Relaxed structures from a DFT study of MeOH adsorbed on hydroxylated rutile SnO2(110), with 4.7 terminal OH and 4.7 bridging OH per nm²

They can include metastable forms and reference structures, such as a clean host or a free molecule. Learned potentials proposed many of the starting structures, and made any amorphous part.

A slab (CH28O109Sn48), relaxed in r2SCAN+rVV10 with the first 90 atoms held:
186
Lattice="11.7086 0 0 4.0184 10.9974 0 0 0 32" pbc="T T F"
H 0.828 0.143 5.003
H 3.453 1.976 5.006
H 6.062 3.806 5
H 8.692 5.643 5.003
H 11.317 7.475 5.007
H 13.927 9.304 5.001
O 2.922 1.295 5.444
O 5.537 3.125 5.444
O 8.164 4.962 5.444
O 10.786 6.794 5.445
O 13.402 8.622 5.445
O 4.319 10.459 5.444
H 6.565 1.755 5.693
H 9.187 3.588 5.692
H 11.807 5.422 5.694
H 2.718 7.256 5.695
H 5.341 9.089 5.694
H 7.963 10.921 5.693
O 7.095 1.01 6.107
O 9.716 2.843 6.107
O 12.337 4.676 6.109
O 3.249 6.51 6.108
O 5.871 8.343 6.108
O 8.492 10.176 6.108
O 9.669 0.12 7.24
O 12.29 1.953 7.241
O 3.202 3.786 7.242
O 5.824 5.619 7.24
O 8.445 7.452 7.241
O 11.066 9.284 7.242
Sn 2.659 1.777 7.392
Sn 5.279 3.61 7.392
Sn 7.901 5.443 7.391
Sn 10.522 7.275 7.392
Sn 13.143 9.109 7.392
Sn 4.056 10.942 7.392
Sn 8.5 1.793 7.465
Sn 11.122 3.626 7.466
Sn 2.034 5.459 7.466
Sn 4.655 7.292 7.465
Sn 7.277 9.125 7.465
Sn 9.898 10.958 7.466
O 4.719 1.633 7.638
O 7.339 3.466 7.635
O 9.961 5.299 7.638
O 12.582 7.132 7.638
O 3.494 8.965 7.635
O 6.116 10.798 7.637
O 7.262 0.776 8.745
O 9.883 2.609 8.745
O 12.504 4.442 8.746
O 3.417 6.274 8.745
O 6.038 8.107 8.745
O 8.659 9.94 8.746
O 11.658 0.071 9.449
O 2.571 1.904 9.449
O 5.192 3.738 9.449
O 7.813 5.571 9.449
O 10.434 7.403 9.45
O 13.056 9.236 9.45
Sn 1.314 0.911 10.747
O 5.114 1.058 10.712
Sn 3.936 2.744 10.747
O 7.735 2.891 10.712
Sn 6.556 4.577 10.747
O 10.356 4.724 10.713
Sn 9.178 6.41 10.747
O 12.977 6.557 10.713
Sn 11.799 8.243 10.747
O 3.89 8.39 10.713
Sn 14.42 10.076 10.748
O 6.511 10.223 10.714
Sn 7.173 0.904 10.802
Sn 9.794 2.737 10.802
Sn 12.415 4.57 10.802
Sn 3.328 6.403 10.802
Sn 5.949 8.236 10.802
Sn 8.57 10.069 10.803
O 9.226 0.759 10.857
O 11.847 2.592 10.857
O 2.76 4.425 10.857
O 5.381 6.258 10.858
O 8.002 8.091 10.858
O 10.623 9.924 10.857
O 2.657 1.782 12.054
O 5.278 3.615 12.054
O 7.899 5.448 12.054
O 10.52 7.28 12.055
O 13.141 9.114 12.055
O 4.054 10.947 12.054
O 7.123 0.977 12.847
O 9.742 2.809 12.847
O 12.366 4.643 12.846
O 3.279 6.476 12.849
O 8.518 10.138 12.849
O 5.9 8.308 12.851
O 9.642 0.165 14.042
O 12.261 1.997 14.043
O 3.176 3.833 14.043
O 5.797 5.663 14.042
O 8.416 7.496 14.048
O 11.042 9.329 14.046
Sn 11.694 0.019 14.101
Sn 2.607 1.853 14.098
Sn 5.229 3.686 14.099
Sn 11.086 3.678 14.149
Sn 7.849 5.518 14.1
Sn 10.47 7.352 14.098
Sn 13.094 9.185 14.102
Sn 5.845 0.013 14.15
O 4.667 1.7 14.19
Sn 8.466 1.846 14.155
O 7.287 3.531 14.19
O 9.908 5.364 14.191
Sn 13.71 5.514 14.154
O 12.531 7.198 14.19
Sn 4.623 7.345 14.156
O 3.443 9.03 14.195
Sn 7.238 9.177 14.166
O 6.062 10.864 14.185
O 12.45 4.517 15.444
O 8.618 10.011 15.447
O 7.213 0.848 15.45
O 9.831 2.686 15.453
O 3.367 6.355 15.457
O 5.977 8.177 15.466
O 2.515 1.986 16.148
O 11.601 0.14 16.158
O 5.14 3.821 16.157
O 7.757 5.642 16.157
O 10.385 7.474 16.152
O 13.016 9.31 16.163
O 6.464 10.293 17.2
O 5.068 1.124 17.252
O 7.684 2.954 17.266
O 10.307 4.787 17.273
O 12.922 6.619 17.251
O 3.836 8.441 17.335
Sn 1.285 0.958 17.43
Sn 3.902 2.79 17.428
Sn 6.522 4.628 17.439
Sn 9.144 6.46 17.432
Sn 11.763 8.294 17.428
Sn 7.123 0.976 17.507
Sn 9.744 2.808 17.511
Sn 12.365 4.638 17.494
Sn 3.274 6.466 17.514
Sn 5.905 8.319 17.534
Sn 8.516 10.145 17.502
Sn 14.392 10.127 17.454
O 2.731 4.46 17.639
O 7.984 8.131 17.641
O 9.2 0.8 17.669
O 11.821 2.635 17.659
O 5.35 6.304 17.708
O 10.595 9.967 17.661
O 2.692 1.74 18.785
O 5.307 3.57 18.793
O 7.932 5.408 18.796
O 10.549 7.246 18.791
O 13.154 9.08 18.803
O 4.098 10.908 18.794
H 3.229 0.986 19.188
H 5.837 2.819 19.201
H 8.465 4.659 19.204
H 11.077 6.506 19.207
H 13.658 8.338 19.234
H 4.656 10.171 19.211
O 12.146 5.138 19.45
O 5.766 8.94 19.439
O 8.216 10.62 19.441
O 6.857 1.462 19.456
O 9.479 3.292 19.459
O 2.874 6.805 19.484
H 13.895 6.17 19.755
H 7.58 9.978 19.803
H 6.342 0.778 19.906
H 8.949 2.611 19.896
H 11.668 4.448 19.93
H 5.509 8.254 20.112
H 5.73 5.346 20.659
H 4.106 6.936 20.685
O 4.899 7.182 21.208
C 5.626 6.001 21.528
H 6.618 6.302 21.862
H 5.135 5.448 22.334

A slab (CH28O109Sn48), relaxed in r2SCAN+rVV10 with the first 90 atoms held:
186
Lattice="11.7086 0 0 4.0184 10.9974 0 0 0 32" pbc="T T F"
H 0.828 0.143 5.003
H 3.453 1.976 5.006
H 6.062 3.806 5
H 8.692 5.643 5.003
H 11.317 7.475 5.007
H 13.927 9.304 5.001
O 2.922 1.295 5.444
O 5.537 3.125 5.444
O 8.164 4.962 5.444
O 10.786 6.794 5.445
O 13.402 8.622 5.445
O 4.319 10.459 5.444
H 6.565 1.755 5.693
H 9.187 3.588 5.692
H 11.807 5.422 5.694
H 2.718 7.256 5.695
H 5.341 9.089 5.694
H 7.963 10.921 5.693
O 7.095 1.01 6.107
O 9.716 2.843 6.107
O 12.337 4.676 6.109
O 3.249 6.51 6.108
O 5.871 8.343 6.108
O 8.492 10.176 6.108
O 9.669 0.12 7.24
O 12.29 1.953 7.241
O 3.202 3.786 7.242
O 5.824 5.619 7.24
O 8.445 7.452 7.241
O 11.066 9.284 7.242
Sn 2.659 1.777 7.392
Sn 5.279 3.61 7.392
Sn 7.901 5.443 7.391
Sn 10.522 7.275 7.392
Sn 13.143 9.109 7.392
Sn 4.056 10.942 7.392
Sn 8.5 1.793 7.465
Sn 11.122 3.626 7.466
Sn 2.034 5.459 7.466
Sn 4.655 7.292 7.465
Sn 7.277 9.125 7.465
Sn 9.898 10.958 7.466
O 4.719 1.633 7.638
O 7.339 3.466 7.635
O 9.961 5.299 7.638
O 12.582 7.132 7.638
O 3.494 8.965 7.635
O 6.116 10.798 7.637
O 7.262 0.776 8.745
O 9.883 2.609 8.745
O 12.504 4.442 8.746
O 3.417 6.274 8.745
O 6.038 8.107 8.745
O 8.659 9.94 8.746
O 11.658 0.071 9.449
O 2.571 1.904 9.449
O 5.192 3.738 9.449
O 7.813 5.571 9.449
O 10.434 7.403 9.45
O 13.056 9.236 9.45
Sn 1.314 0.911 10.747
O 5.114 1.058 10.712
Sn 3.936 2.744 10.747
O 7.735 2.891 10.712
Sn 6.556 4.577 10.747
O 10.356 4.724 10.713
Sn 9.178 6.41 10.747
O 12.977 6.557 10.713
Sn 11.799 8.243 10.747
O 3.89 8.39 10.713
Sn 14.42 10.076 10.748
O 6.511 10.223 10.714
Sn 7.173 0.904 10.802
Sn 9.794 2.737 10.802
Sn 12.415 4.57 10.802
Sn 3.328 6.403 10.802
Sn 5.949 8.236 10.802
Sn 8.57 10.069 10.803
O 9.226 0.759 10.857
O 11.847 2.592 10.857
O 2.76 4.425 10.857
O 5.381 6.258 10.858
O 8.002 8.091 10.858
O 10.623 9.924 10.857
O 2.657 1.782 12.054
O 5.278 3.615 12.054
O 7.899 5.448 12.054
O 10.52 7.28 12.055
O 13.141 9.114 12.055
O 4.054 10.947 12.054
O 7.123 0.977 12.847
O 9.742 2.809 12.847
O 12.366 4.643 12.846
O 3.279 6.476 12.849
O 8.518 10.138 12.849
O 5.9 8.307 12.851
O 9.642 0.165 14.041
O 12.261 1.997 14.043
O 3.176 3.833 14.043
O 5.796 5.663 14.042
O 8.415 7.496 14.048
O 11.042 9.329 14.046
Sn 11.694 0.019 14.101
Sn 2.606 1.853 14.098
Sn 5.229 3.686 14.1
Sn 11.085 3.678 14.149
Sn 7.849 5.518 14.1
Sn 10.47 7.352 14.098
Sn 13.094 9.185 14.102
Sn 5.845 0.013 14.15
O 4.667 1.7 14.19
Sn 8.466 1.846 14.155
O 7.287 3.531 14.19
O 9.907 5.364 14.191
Sn 13.71 5.514 14.154
O 12.531 7.198 14.19
Sn 4.623 7.345 14.156
O 3.443 9.03 14.195
Sn 7.238 9.177 14.166
O 6.062 10.864 14.185
O 12.45 4.517 15.444
O 8.618 10.011 15.447
O 7.213 0.848 15.45
O 9.831 2.686 15.453
O 3.367 6.355 15.457
O 5.976 8.177 15.466
O 2.515 1.986 16.148
O 11.601 0.14 16.158
O 5.14 3.821 16.157
O 7.757 5.642 16.157
O 10.385 7.474 16.152
O 13.016 9.31 16.163
O 6.464 10.293 17.199
O 5.068 1.124 17.252
O 7.683 2.954 17.266
O 10.307 4.788 17.273
O 12.922 6.619 17.251
O 3.836 8.441 17.335
Sn 1.284 0.958 17.43
Sn 3.902 2.79 17.428
Sn 6.522 4.628 17.439
Sn 9.143 6.46 17.432
Sn 11.763 8.295 17.427
Sn 7.123 0.976 17.507
Sn 9.744 2.808 17.511
Sn 12.364 4.638 17.494
Sn 3.274 6.466 17.514
Sn 5.905 8.319 17.534
Sn 8.515 10.145 17.502
Sn 14.391 10.127 17.454
O 2.731 4.46 17.639
O 7.984 8.131 17.641
O 9.199 0.8 17.669
O 11.821 2.635 17.659
O 5.349 6.304 17.708
O 10.595 9.967 17.661
O 2.692 1.74 18.785
O 5.307 3.57 18.793
O 7.932 5.408 18.796
O 10.549 7.246 18.791
O 13.154 9.081 18.803
O 4.098 10.908 18.794
H 3.229 0.986 19.189
H 5.837 2.818 19.201
H 8.464 4.66 19.205
H 11.077 6.506 19.207
H 13.657 8.338 19.233
H 4.656 10.171 19.21
O 12.146 5.137 19.45
O 5.766 8.941 19.439
O 8.215 10.62 19.441
O 6.857 1.463 19.456
O 9.479 3.292 19.459
O 2.873 6.805 19.484
H 13.895 6.169 19.755
H 7.578 9.977 19.802
H 6.343 0.778 19.906
H 8.949 2.611 19.896
H 11.667 4.448 19.93
H 5.507 8.255 20.112
H 5.712 5.346 20.658
H 4.1 6.943 20.686
O 4.894 7.188 21.21
C 5.619 6.005 21.526
H 6.616 6.302 21.849
H 5.134 5.457 22.339

A slab (CH28O109Sn48), relaxed in r2SCAN+rVV10 with the first 90 atoms held:
186
Lattice="11.7086 0 0 4.0184 10.9974 0 0 0 32" pbc="T T F"
H 0.828 0.143 5.003
H 3.453 1.976 5.006
H 6.062 3.806 5
H 8.692 5.643 5.003
H 11.317 7.475 5.007
H 13.927 9.304 5.001
O 2.922 1.295 5.444
O 5.537 3.125 5.444
O 8.164 4.962 5.444
O 10.786 6.794 5.445
O 13.402 8.622 5.445
O 4.319 10.459 5.444
H 6.565 1.755 5.693
H 9.187 3.588 5.692
H 11.807 5.422 5.694
H 2.718 7.256 5.695
H 5.341 9.089 5.694
H 7.963 10.921 5.693
O 7.095 1.01 6.107
O 9.716 2.843 6.107
O 12.337 4.676 6.109
O 3.249 6.51 6.108
O 5.871 8.343 6.108
O 8.492 10.176 6.108
O 9.669 0.12 7.24
O 12.29 1.953 7.241
O 3.202 3.786 7.242
O 5.824 5.619 7.24
O 8.445 7.452 7.241
O 11.066 9.284 7.242
Sn 2.659 1.777 7.392
Sn 5.279 3.61 7.392
Sn 7.901 5.443 7.391
Sn 10.522 7.275 7.392
Sn 13.143 9.109 7.392
Sn 4.056 10.942 7.392
Sn 8.5 1.793 7.465
Sn 11.122 3.626 7.466
Sn 2.034 5.459 7.466
Sn 4.655 7.292 7.465
Sn 7.277 9.125 7.465
Sn 9.898 10.958 7.466
O 4.719 1.633 7.638
O 7.339 3.466 7.635
O 9.961 5.299 7.638
O 12.582 7.132 7.638
O 3.494 8.965 7.635
O 6.116 10.798 7.637
O 7.262 0.776 8.745
O 9.883 2.609 8.745
O 12.504 4.442 8.746
O 3.417 6.274 8.745
O 6.038 8.107 8.745
O 8.659 9.94 8.746
O 11.658 0.071 9.449
O 2.571 1.904 9.449
O 5.192 3.738 9.449
O 7.813 5.571 9.449
O 10.434 7.403 9.45
O 13.056 9.236 9.45
Sn 1.314 0.911 10.747
O 5.114 1.058 10.712
Sn 3.936 2.744 10.747
O 7.735 2.891 10.712
Sn 6.556 4.577 10.747
O 10.356 4.724 10.713
Sn 9.178 6.41 10.747
O 12.977 6.557 10.713
Sn 11.799 8.243 10.747
O 3.89 8.39 10.713
Sn 14.42 10.076 10.748
O 6.511 10.223 10.714
Sn 7.173 0.904 10.802
Sn 9.794 2.737 10.802
Sn 12.415 4.57 10.802
Sn 3.328 6.403 10.802
Sn 5.949 8.236 10.802
Sn 8.57 10.069 10.803
O 9.226 0.759 10.857
O 11.847 2.592 10.857
O 2.76 4.425 10.857
O 5.381 6.258 10.858
O 8.002 8.091 10.858
O 10.623 9.924 10.857
O 2.657 1.782 12.054
O 5.278 3.615 12.054
O 7.899 5.448 12.054
O 10.52 7.28 12.055
O 13.141 9.114 12.055
O 4.054 10.947 12.054
O 7.123 0.977 12.847
O 9.742 2.809 12.847
O 12.366 4.643 12.846
O 3.279 6.477 12.849
O 8.518 10.138 12.849
O 5.9 8.308 12.851
O 9.642 0.165 14.041
O 12.261 1.997 14.043
O 3.176 3.833 14.043
O 5.796 5.663 14.042
O 8.415 7.496 14.048
O 11.042 9.329 14.046
Sn 11.694 0.019 14.102
Sn 2.606 1.854 14.098
Sn 5.229 3.686 14.099
Sn 11.085 3.679 14.149
Sn 7.849 5.518 14.1
Sn 10.47 7.352 14.098
Sn 13.094 9.185 14.102
Sn 5.845 0.013 14.15
O 4.666 1.7 14.19
Sn 8.466 1.846 14.155
O 7.287 3.531 14.19
O 9.907 5.365 14.191
Sn 13.71 5.514 14.154
O 12.53 7.199 14.19
Sn 4.623 7.345 14.156
O 3.443 9.03 14.195
Sn 7.238 9.177 14.166
O 6.062 10.864 14.185
O 12.45 4.517 15.444
O 8.618 10.012 15.447
O 7.213 0.848 15.45
O 9.831 2.686 15.453
O 3.366 6.356 15.457
O 5.977 8.177 15.466
O 2.514 1.986 16.148
O 11.6 0.141 16.158
O 5.14 3.822 16.157
O 7.757 5.643 16.158
O 10.384 7.474 16.152
O 13.015 9.311 16.163
O 6.463 10.294 17.2
O 5.067 1.124 17.252
O 7.683 2.954 17.266
O 10.306 4.788 17.274
O 12.921 6.62 17.251
O 3.836 8.442 17.335
Sn 1.284 0.958 17.43
Sn 3.901 2.79 17.428
Sn 6.521 4.629 17.439
Sn 9.143 6.461 17.432
Sn 11.762 8.295 17.427
Sn 7.123 0.977 17.506
Sn 9.744 2.809 17.511
Sn 12.364 4.639 17.494
Sn 3.274 6.467 17.514
Sn 5.905 8.32 17.534
Sn 8.515 10.146 17.502
Sn 14.391 10.127 17.454
O 2.73 4.46 17.639
O 7.984 8.132 17.641
O 9.199 0.801 17.669
O 11.821 2.635 17.659
O 5.349 6.304 17.708
O 10.595 9.968 17.661
O 2.692 1.741 18.785
O 5.307 3.57 18.793
O 7.931 5.409 18.796
O 10.548 7.247 18.791
O 13.154 9.081 18.803
O 4.098 10.908 18.795
H 3.229 0.986 19.188
H 5.837 2.818 19.201
H 8.464 4.66 19.205
H 11.076 6.507 19.207
H 13.657 8.338 19.234
H 4.655 10.171 19.211
O 12.146 5.138 19.45
O 5.766 8.94 19.438
O 8.215 10.62 19.441
O 6.856 1.463 19.455
O 9.479 3.293 19.459
O 2.872 6.806 19.484
H 13.894 6.171 19.756
H 7.579 9.978 19.802
H 6.341 0.778 19.905
H 8.949 2.611 19.896
H 11.667 4.448 19.93
H 5.51 8.253 20.11
H 5.681 5.32 20.664
H 4.102 6.94 20.686
O 4.899 7.18 21.206
C 5.617 5.993 21.523
H 6.625 6.282 21.819
H 5.144 5.464 22.356
